Relaxed structures: amorphous Ta38Ti30Bi20Zr12 oxide

A learned potential made each cell by melting and quenching, and DFT then relaxed it at 0 K.

A cell of the glass, with its volume free (Bi6O67Ta12Ti10Zr4), relaxed in r2SCAN+rVV10:
99
Lattice="10.926 0 0 0 10.926 0 0 0 10.926" pbc="T T T"
O 6.399 1.14 0.037
O 2.196 8.919 0.105
O 7.547 9.14 0.099
O 6.79 6.228 0.201
Ti 9.993 0.689 0.562
O 0.877 6.484 0.626
Ti 0.496 8.296 0.562
O 10.054 9.747 0.593
Ti 7.573 2.385 0.731
O 3.403 4.657 0.718
O 4.817 10.438 0.687
O 5.946 3.596 0.863
O 0.385 3.94 0.934
Ta 5.282 5.355 0.895
Ta 3.836 8.801 0.943
O 9.363 2.383 1.376
O 4.253 7.062 1.358
Ta 1.839 5.075 1.595
O 9.34 7.291 1.83
Ta 8.376 9.072 1.837
O 8.311 0.11 1.867
Bi 4.743 1.609 1.855
O 0.393 0.863 2.102
O 0.762 8.901 2.308
O 6.978 2.314 2.616
O 3.237 9.533 2.641
O 2.007 3.404 2.668
O 6.788 8.528 2.656
O 5.736 5.497 2.776
Zr 10.796 2.854 2.898
Ta 1.48 10.494 2.993
O 8.22 4.655 3.092
O 2.215 6.131 3.124
O 2.963 0.965 3.306
Ti 9.356 6.1 3.274
O 5.538 0.267 3.355
O 10.87 4.929 3.418
O 4.631 3.204 3.542
O 9.237 9.427 3.644
Ti 6.549 3.971 3.692
Bi 7.685 0.752 4.036
O 9.597 1.898 4.302
Bi 6.05 7.232 4.288
Ta 2.913 2.926 4.393
O 10.651 7.249 4.424
O 1.057 2.265 4.558
O 8.29 6.897 4.562
Zr 4.138 10.655 4.688
Ta 1.243 6.02 4.824
O 1.09 10.483 4.77
O 4.318 8.643 4.95
O 6.867 2.677 5.175
O 2.588 4.552 5.244
O 6.282 5.039 5.284
Ta 9.347 8.514 5.287
O 3.615 1.676 5.697
O 2.05 7.422 5.734
Zr 10.854 1.142 5.873
O 7.472 8.786 5.852
O 5.81 0.183 6.025
O 9.61 10.316 6.067
O 0.184 5.161 6.185
Ti 6.505 3.759 6.596
O 3.479 10.234 6.706
Ta 3.458 8.328 6.798
O 10.299 8.126 7.045
O 0.749 2.647 7.077
O 4.141 6.34 7.127
Ti 6.448 9.733 7.103
O 9.318 1.477 7.377
O 4.694 3.606 7.385
Zr 4.63 1.375 7.486
O 8.012 4.173 7.539
O 5.32 8.392 7.503
O 0.804 0.263 7.674
O 6.629 2.09 7.947
Ti 0.556 4.45 7.851
O 1.866 5.844 8.09
Ti 3.624 5.024 8.183
Ti 0.636 7.345 8.21
O 2.211 8.36 8.208
Bi 9.867 10.072 8.344
Ta 8.399 2.543 8.588
O 7.568 9.675 8.568
O 5.414 10.78 8.603
O 3.154 1.278 8.849
Ta 1.366 1.77 8.785
O 2.092 3.637 8.834
O 10.459 5.831 8.761
O 10.292 3.36 9.102
Bi 6.279 6.989 9.18
O 4.705 5.586 9.643
O 10.892 8.264 9.647
O 8.737 1.133 10.094
O 5.133 8.545 10.196
Ta 6.239 10.274 10.23
O 0.498 1.064 10.333
O 7.949 3.589 10.277
Bi 9.783 4.933 10.636

A cell of the glass, with its volume free (Bi7O69Ta13Ti9Zr4), relaxed in r2SCAN+rVV10:
102
Lattice="11.0613 0 0 0 11.0613 0 0 0 11.0613" pbc="T T T"
O 5.661 9.444 0.03
Ta 3.29 5.758 0.124
O 4.745 2.881 0.229
Ti 0.468 0.949 0.3
O 1.608 6.589 0.341
O 6.388 0.714 0.424
Ti 3.733 9.335 0.364
O 2.306 1.426 0.485
O 9.164 4.998 0.55
O 0.074 10.13 0.629
Ta 0.767 8.383 0.703
O 9.97 7.353 1.157
Ta 6.243 2.424 1.447
O 8.343 10.301 1.409
Zr 2.923 3.047 1.617
O 8.346 2.502 1.714
O 3.97 5.074 1.707
O 6.924 8.227 1.747
O 2.576 8.616 1.741
Ta 6.449 10.144 1.742
O 4.37 10.434 1.893
Ti 9.054 0.828 1.96
O 10.939 1.232 2.097
O 1.4 4.199 2.161
O 4.53 1.986 2.449
O 6.322 3.959 2.773
O 0.421 8.294 2.772
O 6.777 0.87 2.864
Ti 9.926 7.34 2.956
O 2.054 1.759 3.133
Ti 3.393 0.466 3.152
O 5.255 6.765 3.244
O 8.179 6.399 3.542
Bi 8.871 4.238 3.602
Ta 4.936 4.932 3.643
O 2.354 6.474 3.629
Ta 6.813 7.766 3.605
O 2.06 10.335 3.629
O 10.675 5.821 3.746
O 6.256 9.668 3.666
O 9.491 0.548 3.802
Ta 2.237 8.43 3.846
O 8.894 8.761 3.814
Ta 1.385 4.874 3.931
O 10.934 3.23 3.985
O 3.335 3.969 3.958
Ta 0.282 1.417 4.149
Ti 6.152 0.449 4.848
O 4.183 0.559 4.76
O 3.775 8.478 5.002
Ta 9.3 10.025 5.189
O 1.018 8.221 5.255
O 5.606 5.078 5.362
O 6.149 2.026 5.495
O 6.443 7.825 5.51
O 11.035 10.765 5.462
O 1.586 1.542 5.59
O 8.452 4.209 5.716
O 7.816 10.975 5.705
O 1.49 4.499 5.773
O 10.213 2.036 6.127
Bi 3.528 2.216 6.244
O 9.549 8.713 6.549
O 5.537 10.367 6.494
Ta 4.918 8.679 6.557
Bi 7.186 5.782 6.71
Ti 0.26 8.236 6.913
Bi 8.204 2.043 7.053
Bi 10.838 4.417 7.221
Zr 0.441 0.83 7.312
O 0.357 6.625 7.488
O 2.721 0.784 7.777
O 3.444 8.98 7.772
O 0.883 9.749 7.83
O 5.671 7.474 7.943
O 9.599 0.37 8.015
O 1.012 2.801 8.021
O 6.501 4.257 8.04
O 3.902 3.066 8.591
O 9.061 3.148 8.67
Ti 2.5 10.164 8.77
O 6.1 1.625 8.937
O 7.204 10.097 9.157
O 8.343 6.671 9.328
O 1.022 0.529 9.504
Zr 2.212 2.355 9.535
Ta 5.586 3.483 9.47
O 10.685 4.936 9.492
Bi 9.309 10.202 9.718
Ti 5.865 0.04 9.788
O 3.982 10.758 9.914
O 4.919 5.34 10.026
Bi 6.187 7.303 10.011
O 10.847 7.968 10.063
Ta 9.831 6.316 10.362
O 2.128 9.198 10.418
Zr 9.363 3.23 10.595
O 0.272 2.685 10.733
O 2.544 4.079 10.691
O 7.062 3.307 10.83
O 4.094 7.543 10.904
O 9.476 1.016 10.97

A cell of the glass, with its volume free (Bi6O67Ta12Ti10Zr4), relaxed in r2SCAN+rVV10:
99
Lattice="10.9721 0 0 0 10.9721 0 0 0 10.9721" pbc="T T T"
O 1.755 9.255 0.136
Ta 8.677 0.464 0.586
Bi 1.287 1.455 0.614
Ta 9.57 5.583 0.624
O 10.214 7.451 0.588
O 10.089 10.006 0.55
O 7.546 9.518 0.918
O 9.986 1.663 1.328
Bi 4.209 3.107 1.367
Bi 4.216 7.457 1.549
O 1.986 7.079 1.558
O 2.167 3.509 1.67
O 0.09 5.084 1.661
Zr 0.481 8.703 1.684
O 3.485 1.08 1.93
O 3.842 5.404 2.098
O 8.453 5.634 2.09
Ti 1.827 5.313 2.256
O 8.201 0.358 2.506
O 1.289 10.397 2.471
Ti 7.604 9.29 2.71
O 6.413 7.934 2.947
O 4.267 9.472 3.021
O 9.352 8.828 3.067
Ta 2.993 10.849 3.273
O 6.239 5.06 3.448
Bi 9.82 1.494 3.587
O 8.572 3.238 3.637
O 4.203 3.339 3.584
O 0.649 7.871 3.625
Ti 8.016 4.938 3.756
Ti 4.538 5.157 4.016
O 3.997 7.186 4.033
Bi 6.371 1.386 4.132
O 2.008 5.589 4.081
O 6.635 10.046 4.272
O 4.33 0.694 4.53
O 1.856 1.011 4.487
O 9.052 6.475 4.536
Ta 5.333 8.598 4.628
Ti 10.134 8.258 4.697
Ti 2.087 7.332 4.874
O 2.337 9.379 4.869
O 8.333 0.873 5.151
O 10.56 10.085 5.301
Bi 3.459 2.458 5.507
O 6.343 7.361 5.629
O 4.556 4.803 5.774
O 7.457 4.906 5.772
O 5.753 2.402 5.891
Ti 8.027 6.67 6.031
O 8.695 8.562 5.979
Ta 1.406 10.726 5.991
O 0.344 7.408 6.073
O 4.755 9.361 6.273
Ti 8.677 10.454 6.29
O 2.971 7.073 6.447
O 0.391 1.273 6.607
O 3.015 0.663 6.981
Zr 6.021 4.07 7.097
O 7.113 10.447 7.351
O 9.115 6.253 7.466
O 1.299 9.633 7.518
O 1.358 5.495 7.572
O 9.355 0.436 7.666
O 7.559 2.633 7.946
Ta 10.839 6.868 7.935
O 4.519 3.065 8.108
O 10.417 3.417 8.059
Zr 5.242 9.665 8.14
O 5.013 5.941 8.154
Ta 3.106 6.485 8.23
Ti 10.878 1.517 8.323
O 1.872 2.628 8.253
O 5.541 0.745 8.68
Ta 3.569 1.575 8.692
O 7.225 4.863 8.718
Ta 7.522 0.896 8.786
O 10.097 8.388 8.787
O 3.763 8.225 8.89
Ti 8.836 3.641 9.031
O 1.529 7.526 8.973
O 6.562 8.27 8.997
Ta 1.16 4.196 9.13
Ta 2.026 9.459 9.298
O 3.605 10.547 9.267
O 0.999 0.372 9.447
Ta 6.405 6.439 9.523
O 9.29 1.81 9.604
O 2.761 5.107 9.634
O 10.647 5.557 9.551
O 8.379 10.417 9.743
Zr 8.898 8.591 10.38
O 3.241 2.045 10.477
O 0.544 3.142 10.517
O 8.104 6.673 10.484
O 7.151 1.318 10.736
O 8.761 4.063 10.776
O 5.335 6.231 10.961

A cell of the glass, with its volume free (Bi6O67Ta12Ti10Zr4), relaxed in r2SCAN+rVV10:
99
Lattice="10.9915 0 0 0 10.9915 0 0 0 10.9915" pbc="T T T"
O 10.396 5.167 0.004
O 8.322 7.278 0.045
O 6.399 4.703 0.085
Bi 4.845 0.753 0.181
O 0.583 2.578 0.228
O 4.616 9.604 0.196
Ti 10.163 3.533 0.863
O 10.663 8.654 1.072
O 9.306 1.608 1.258
O 2.781 3.466 1.481
O 8.395 4.603 1.564
O 1.712 6.197 1.596
Ta 6.367 4.806 2.022
O 4.667 5.714 1.97
Ti 4.212 9.09 2.018
O 2.504 8.485 2.123
O 5.999 8.296 2.2
Ta 0.71 7.779 2.285
O 3.812 10.887 2.255
Ta 2.903 5.023 2.443
O 10.563 3.831 2.639
Bi 9.452 10.834 2.565
O 5.918 3.236 2.808
O 10.36 6.539 3.005
Ti 9.282 4.993 3.285
O 7.321 5.884 3.327
O 8.599 8.25 3.565
Bi 1.163 2.264 3.673
Ti 6.85 7.749 3.655
O 1.613 0.066 3.774
O 7.929 0.517 3.932
O 1.547 5.045 3.878
O 0.224 8.806 3.871
O 5.334 0.851 3.983
O 4.335 9.146 3.955
O 3.97 4.54 4.143
O 8.502 3.486 4.202
O 10.301 1.023 4.266
Ta 3.486 10.914 4.262
O 3.187 1.885 4.701
Zr 5.077 2.777 4.759
O 5.533 6.994 4.923
Ti 9.804 7.578 4.877
O 6.737 9.2 4.99
Ti 6.566 0.027 5.117
Ti 8.749 2.014 5.054
O 9.764 5.535 5.126
O 0.421 3.239 5.44
Zr 0.513 10.202 5.531
O 5.9 4.417 5.712
Ta 0.873 5.217 5.68
O 2.55 9.792 5.68
O 6.868 1.959 5.771
Ta 4.39 5.619 5.787
O 0.59 7.118 5.807
Ti 4.862 8.67 5.847
O 9.59 9.326 5.852
O 4.788 10.607 6.012
O 3.509 7.415 6.122
O 2.615 4.961 6.237
O 8.306 7.264 6.158
O 0.92 0.998 6.469
O 9.279 2.433 6.772
Ti 7.963 9.013 6.934
O 7.369 10.883 6.904
O 4.668 2.048 6.968
Bi 8.022 5.208 6.955
O 6.095 8.411 7.238
Ti 2.166 8.259 7.323
Ta 0.185 2.447 7.367
O 0.814 9.432 7.406
O 0.309 4.462 7.505
O 4.627 5.385 7.664
Ta 6.397 1.632 7.789
Bi 3.256 0.49 7.871
O 1.877 6.796 8.233
O 3.597 9.105 8.273
O 6.565 3.359 8.421
O 1.789 2.48 8.552
O 9.384 5.634 8.634
O 8.507 8.874 8.652
O 10.397 1.384 8.848
O 5.188 0.499 8.925
O 6.915 5.888 8.87
Zr 0.426 5.815 9.185
O 7.53 1.069 9.384
Ta 5.215 4.933 9.374
Bi 5.323 8.374 9.414
O 10.927 7.75 9.666
O 1.881 4.738 10.041
O 4.226 3.404 10.055
O 4.488 6.5 10.093
Ta 9.14 1.285 10.219
Ta 9.451 8.567 10.333
O 2.943 1.03 10.415
Ta 2.313 2.971 10.369
O 8.886 3.215 10.35
Zr 8.329 5.31 10.364
O 9.227 10.423 10.856

A cell of the glass, with its volume free (Bi7O69Ta13Ti10Zr3), relaxed in r2SCAN+rVV10:
102
Lattice="11.0051 0 0 0 11.0051 0 0 0 11.0051" pbc="T T T"
Ta 6.532 10.68 0.021
Bi 4.025 4.441 0.63
O 5.26 6.254 0.701
O 1.258 8.818 0.717
O 4.862 0.438 0.81
Ti 9.272 6.499 0.794
O 10.1 1.226 0.873
O 10.505 5.018 1.037
O 6.084 3.707 1.123
O 1.895 0.786 1.459
O 2.053 6.528 1.472
O 7.298 1.153 1.619
O 7.777 6.248 1.627
Ta 0.587 2.063 1.657
O 6.765 9.789 1.788
O 3.793 2.631 2.05
O 10.39 7.216 2.106
Ta 3.717 0.695 2.226
O 1.459 3.785 2.173
Ta 0.668 5.497 2.529
Ti 6.068 6.128 2.485
Ta 6.909 2.763 2.572
Ti 1.929 8.446 2.568
O 3.343 9.79 2.551
O 8.439 3.784 2.753
O 4.384 5.022 2.879
O 5.85 7.73 2.988
Ta 7.556 10.708 3.211
O 0.732 9.492 3.291
O 5.242 0.272 3.534
O 0.105 1.806 3.491
O 9.163 9.765 3.494
O 3.287 7.728 3.745
Ti 3.723 3.555 3.777
O 10.546 4.826 3.893
O 1.003 7.027 3.859
Ti 10.256 8.138 3.865
O 7.83 1.48 4.004
O 5.525 2.799 3.969
Zr 4.794 9.099 4.043
O 3.093 1.518 4.102
O 6.803 5.326 4.05
Ti 8.569 5.038 4.206
O 9.074 6.897 4.448
O 2.342 4.652 4.554
O 6.76 9.745 4.68
Bi 0.457 0.305 4.949
Ta 4.608 1.177 5.369
Zr 2.794 6.638 5.38
O 3.91 10.305 5.54
O 8.835 3.775 5.57
O 5.015 7.523 5.564
O 10.697 8.761 5.631
Bi 0.411 4.034 5.849
O 9.489 0.699 5.925
Ti 8.242 2.046 5.955
O 4.036 3.016 5.956
O 6.429 1.333 6.063
Bi 8.409 9.473 6.255
O 1.1 5.983 6.454
O 1.039 1.754 6.555
O 2.29 8.237 6.558
O 3.879 5.64 6.876
Ta 5.772 6.696 7.067
O 7.53 7.555 7.126
Zr 0.415 7.734 7.215
O 4.428 0.786 7.322
O 6.251 4.829 7.263
O 9.89 6.342 7.672
O 7.909 2.247 7.771
Ta 4.095 3.92 7.767
O 7.287 10.429 7.755
Bi 3.495 9.865 7.911
Ta 6.277 0.944 8.146
O 10.964 3.632 8.233
O 9.684 8.871 8.222
O 4.939 7.786 8.314
Ti 1.091 1.778 8.351
O 2.556 3.116 8.389
O 5.388 2.716 8.52
O 1.858 0.19 8.655
Ta 8.718 7.191 8.802
O 10.353 0.996 9.097
O 1.106 8.307 9.097
Bi 6.939 4.08 9.3
O 6.924 6.465 9.278
O 4.65 4.935 9.431
O 5.325 10.77 9.425
O 7.073 1.404 9.994
Ta 10.782 4.28 9.963
O 9.202 5.624 9.981
O 1.109 5.726 9.977
Bi 10.569 9.838 10.143
Ti 5.437 7.317 10.169
Ti 9.043 1.427 10.293
O 9.126 3.223 10.378
O 3.597 7.804 10.382
Ta 1.856 7.388 10.636
O 9.345 7.956 10.566
O 6.326 8.764 10.578
O 8.482 10.548 10.67
O 0.817 2.924 10.779

A cell of the glass, with its volume free (Bi6O67Ta12Ti10Zr4), relaxed in r2SCAN+rVV10:
99
Lattice="10.9788 0 0 0 10.9788 0 0 0 10.9788" pbc="T T T"
O 8.872 6.604 0.014
O 10.622 1.909 0.141
Ti 10.623 0.219 0.305
O 5.339 2.361 0.292
Ta 7.135 6.305 0.428
Bi 10.874 6.853 0.354
O 6.65 8.131 0.358
Bi 2.887 8.827 0.386
O 4.982 5.399 0.844
O 2.553 3.854 1.11
O 0.102 4.704 1.114
O 0.418 9.303 1.112
Ti 3.703 2.403 1.185
O 7.694 4.445 1.154
Bi 6.621 10.001 1.231
O 2.636 6.798 1.356
O 4.521 9.56 1.792
O 3.026 1.025 2.122
Ta 3.446 5.371 2.199
O 10.659 0.402 2.312
O 6.949 6.374 2.419
O 9.095 9.15 2.581
O 4.195 3.488 2.79
O 5.577 0.792 3.011
Ta 0.25 4.356 3.025
Ta 7.95 4.686 2.959
O 9.678 5.698 3.011
Ta 0.172 9.496 2.979
O 0.694 2.562 3.1
Ti 3.807 10.718 3.112
O 9.322 3.227 3.199
O 8.249 0.685 3.265
O 1.9 5.213 3.343
O 6.687 8.795 3.421
O 2.019 9.865 3.353
O 4.636 6.006 3.658
Ta 10.096 1.544 3.844
O 6.73 3.412 3.789
O 0.028 7.845 3.94
Ti 6.213 7.072 4.115
Ta 8.245 9.791 4.132
Ti 6.763 1.46 4.155
O 10.159 10.503 4.547
Zr 4.771 3.726 4.698
O 7.722 5.967 4.652
O 3.996 10.855 4.916
O 10.917 4.685 5.039
Zr 9.816 6.594 4.967
O 6.88 10.793 5.255
O 0.292 1.759 5.363
O 8.667 1.947 5.492
O 5.426 2.032 5.526
O 8.587 8.409 5.457
O 2.93 3.924 5.63
O 5.871 7.902 5.719
Bi 1.701 10.927 5.906
O 5.254 5.1 6.079
Zr 0.991 3.332 6.476
Zr 5.2 0.277 6.619
O 2.44 7.127 6.575
Ti 3.28 5.574 6.668
O 10.533 6.832 6.799
Ti 7.294 8.312 6.892
O 7.522 3.923 7.117
O 0.485 9.637 7.143
O 3.321 10.491 7.306
Ta 8.671 2.356 7.371
O 1.85 1.659 7.498
O 7.406 6.677 7.488
O 10.299 3.253 7.621
O 1.698 4.994 7.577
O 6.906 1.154 7.67
Ti 6.365 5.146 7.666
O 6.184 9.708 7.749
O 9.355 0.588 8.009
O 4.445 6.134 8.029
Ta 0.867 6.789 8.125
O 8.556 9.191 8.107
Bi 3.985 8.509 8.229
O 4.573 1.377 8.388
Ta 10.43 9.842 8.657
Ti 7.674 10.733 8.756
O 5.348 3.884 8.895
Ti 2.874 0.734 8.998
O 2.082 7.925 9.071
O 7.855 2.583 9.348
O 10.626 8.068 9.273
Ta 6.044 2.164 9.519
O 0.259 5.665 9.556
O 6.515 5.818 9.668
O 0.781 10.786 9.731
O 3.624 10.183 9.763
O 2.841 4.869 9.87
Ta 4.468 5.597 9.964
O 6.515 0.187 10.123
O 4.288 7.508 10.251
O 9.191 10.476 10.314
O 2.784 1.825 10.446
Bi 1.013 3.593 10.38
